Relaxed structures from a DFT study of W2C (Pbcn)

They can include metastable forms and reference structures, such as a clean host or a free molecule. Learned potentials proposed many of the starting structures, and made any amorphous part.

A crystal (W2C), relaxed in rev-vdW-DF2:
{"group": "Pbcn", "cell": {"a": 4.736, "b": 6.078, "c": 5.214}, "sites": [["C", "4c", 0, 0.3784, 0.75], ["W", "8d", 0.2435, 0.1229, 0.581]]}
